Relaxed structures: Y2C3N6

In Y2C3N6, every Y atom was replaced by Al, In or Lu. Each began in the structure of Y2C3N6, and the atoms and the lattice relaxed within its symmetry.

Y2C3N6 (C2/m), relaxed in rVV10 (VASP):
{"group": "C2/m", "cell": {"a": 14.342, "b": 3.779, "c": 5.262, "beta": 95.82}, "sites": [["C", "2a", 0, 0, 0], ["C", "4i", 0.1714, 0.5, 0.0941], ["N", "4i", 0.0122, 0, 0.2353], ["N", "4i", 0.1562, 0.5, 0.8623], ["N", "4i", 0.1901, 0.5, 0.3314], ["Y", "4i", 0.134, 0, 0.5697]]}

Y2C3N6 (C2/m), relaxed in optB88-vdW (CP2K):
{"group": "C2/m", "cell": {"a": 14.282, "b": 3.764, "c": 5.248, "beta": 95.82}, "sites": [["C", "2a", 0, 0, 0], ["C", "4i", 0.1717, 0.5, 0.0939], ["N", "4i", 0.0117, 0, 0.2362], ["N", "4i", 0.1568, 0.5, 0.8613], ["N", "4i", 0.1904, 0.5, 0.3322], ["Y", "4i", 0.1341, 0, 0.5691]]}

In2C3N6 (C2/m), relaxed in PBEsol (our DFT code):
{"group": "C2/m", "cell": {"a": 13.413, "b": 3.63, "c": 5.197, "beta": 90.32}, "sites": [["C", "2a", 0, 0, 0], ["C", "4i", 0.172, 0.5, 0.8885], ["In", "4i", 0.1364, 0, 0.4315], ["N", "4i", 0.0059, 0, 0.7638], ["N", "4i", 0.1609, 0.5, 0.1161], ["N", "4i", 0.1883, 0.5, 0.6469]]}

In2C3N6 (C2/m), relaxed in rVV10 (VASP):
{"group": "C2/m", "cell": {"a": 13.696, "b": 3.669, "c": 5.26, "beta": 90.46}, "sites": [["C", "2a", 0, 0, 0], ["C", "4i", 0.1716, 0.5, 0.8871], ["In", "4i", 0.136, 0, 0.431], ["N", "4i", 0.0051, 0, 0.7658], ["N", "4i", 0.1611, 0.5, 0.1127], ["N", "4i", 0.1877, 0.5, 0.6476]]}

In2C3N6 (C2/m), relaxed in optB88-vdW (CP2K):
{"group": "C2/m", "cell": {"a": 13.692, "b": 3.67, "c": 5.258, "beta": 90.65}, "sites": [["C", "2a", 0, 0, 0], ["C", "4i", 0.1718, 0.5, 0.886], ["In", "4i", 0.1364, 0, 0.4283], ["N", "4i", 0.0054, 0, 0.7655], ["N", "4i", 0.1615, 0.5, 0.1116], ["N", "4i", 0.1883, 0.5, 0.6463]]}

Lu2C3N6 (C2/m), relaxed in rVV10 (VASP):
{"group": "C2/m", "cell": {"a": 14.137, "b": 3.689, "c": 5.213, "beta": 95.72}, "sites": [["C", "2a", 0, 0, 0], ["C", "4i", 0.1714, 0.5, 0.0937], ["Lu", "4i", 0.1336, 0, 0.5683], ["N", "4i", 0.0123, 0, 0.2374], ["N", "4i", 0.1561, 0.5, 0.8601], ["N", "4i", 0.1903, 0.5, 0.3332]]}

Lu2C3N6 (C2/m), relaxed in optB88-vdW (CP2K):
{"group": "C2/m", "cell": {"a": 14.052, "b": 3.666, "c": 5.19, "beta": 95.69}, "sites": [["C", "2a", 0, 0, 0], ["C", "4i", 0.1716, 0.5, 0.0938], ["Lu", "4i", 0.1335, 0, 0.5675], ["N", "4i", 0.0119, 0, 0.2386], ["N", "4i", 0.1566, 0.5, 0.859], ["N", "4i", 0.1905, 0.5, 0.3347]]}

In2C3N6 (C2/m), held on the lattice of Y2C3N6, relaxed in r2SCAN (our DFT code):
{"group": "C2/m", "cell": {"a": 14.298, "b": 3.779, "c": 5.22, "beta": 95.94}, "sites": [["C", "2a", 0, 0, 0], ["C", "4i", 0.1724, 0.5, 0.0989], ["In", "4i", 0.1344, 0, 0.5633], ["N", "4i", 0.0054, 0, 0.2372], ["N", "4i", 0.1593, 0.5, 0.8676], ["N", "4i", 0.1895, 0.5, 0.3412]]}

In2C3N6 (C2/m), held on the lattice of Y2C3N6, relaxed in PBEsol (our DFT code):
{"group": "C2/m", "cell": {"a": 14.129, "b": 3.748, "c": 5.209, "beta": 95.53}, "sites": [["C", "2a", 0, 0, 0], ["C", "4i", 0.1727, 0.5, 0.0996], ["In", "4i", 0.1347, 0, 0.5631], ["N", "4i", 0.0052, 0, 0.2384], ["N", "4i", 0.1594, 0.5, 0.8673], ["N", "4i", 0.19, 0.5, 0.3433]]}

In2C3N6 (C2/m), held on the lattice of Y2C3N6, relaxed in rVV10 (VASP):
{"group": "C2/m", "cell": {"a": 14.342, "b": 3.779, "c": 5.262, "beta": 95.82}, "sites": [["C", "2a", 0, 0, 0], ["C", "4i", 0.1722, 0.5, 0.0988], ["In", "4i", 0.1343, 0, 0.5622], ["N", "4i", 0.0051, 0, 0.2368], ["N", "4i", 0.1594, 0.5, 0.8679], ["N", "4i", 0.1894, 0.5, 0.3408]]}

In2C3N6 (C2/m), held on the lattice of Y2C3N6, relaxed in optB88-vdW (CP2K):
{"group": "C2/m", "cell": {"a": 14.282, "b": 3.764, "c": 5.248, "beta": 95.81}, "sites": [["C", "2a", 0, 0, 0], ["C", "4i", 0.1725, 0.5, 0.0984], ["In", "4i", 0.1347, 0, 0.5626], ["N", "4i", 0.0054, 0, 0.2376], ["N", "4i", 0.1596, 0.5, 0.8669], ["N", "4i", 0.1901, 0.5, 0.3411]]}
